Relaxed surfaces of Co3Pt5 (Cmmm)

Miller indices refer to the conventional cell with roughly a = 7.7 Å, b = 7.7 Å, c = 3.8 Å. A slab's termination, or an adsorbate's site, needn't be the most stable one. Unless it was free, the lattice is the bulk crystal's, which may come from another functional.

A (111) slab (24 Co and 40 Pt atoms, net moment 66.1 μB), relaxed in r2SCAN:
64
Lattice="5.421 0 0 0.133 13.2556 0 0 0 26.6966" pbc="T T F"
Pt 2.699 0.106 7.26
Co 5.411 0.147 7.365
Pt 4.14 2.215 7.933
Co 1.345 2.191 8.017
Pt 4.276 8.719 8.122
Co 1.395 8.919 8.124
Pt 2.777 10.983 8.538
Pt 5.489 11.066 8.581
Pt 2.69 4.434 8.657
Pt 5.447 4.392 8.677
Co 4.009 6.543 9.348
Pt 1.284 6.67 9.306
Co 4.029 0.014 9.464
Pt 1.407 13.235 9.482
Co 5.386 2.212 10.241
Pt 2.689 2.199 10.26
Pt 2.735 8.822 10.286
Co 5.461 8.839 10.346
Co 1.377 4.404 10.964
Co 1.419 11.01 10.979
Pt 4.194 10.98 11.04
Pt 4.144 4.326 11.083
Pt 2.725 6.589 11.757
Pt 5.448 6.595 11.754
Pt 2.805 13.235 11.805
Pt 5.514 13.223 11.808
Pt 1.258 2.248 12.523
Co 4.051 2.173 12.555
Co 4.111 8.803 12.574
Pt 1.334 8.851 12.579
Pt 2.779 11.017 13.345
Co 5.48 11.008 13.34
Pt 2.709 4.39 13.352
Co 5.428 4.399 13.357
Co 1.376 6.603 14.122
Pt 4.153 6.555 14.117
Co 1.437 13.233 14.142
Pt 4.23 13.158 14.174
Pt 2.683 2.171 14.892
Pt 5.395 2.183 14.889
Pt 2.763 8.817 14.94
Pt 5.46 8.811 14.942
Pt 1.344 11.08 15.613
Pt 1.294 4.426 15.657
Co 4.069 4.396 15.717
Co 4.111 11.003 15.733
Pt 2.753 6.585 16.411
Co 5.447 6.567 16.35
Pt 2.798 13.208 16.436
Co 5.523 13.194 16.456
Co 1.325 2.136 17.232
Pt 4.081 2.172 17.215
Co 1.479 8.863 17.349
Pt 4.204 8.736 17.391
Pt 2.797 10.972 18.039
Pt 5.462 11.015 18.019
Pt 5.419 4.34 18.116
Pt 2.711 4.423 18.158
Co 4.093 6.487 18.572
Pt 1.211 6.687 18.574
Co 4.143 13.215 18.68
Pt 1.347 13.191 18.764
Co 5.365 2.004 19.331
Pt 2.656 2.045 19.436
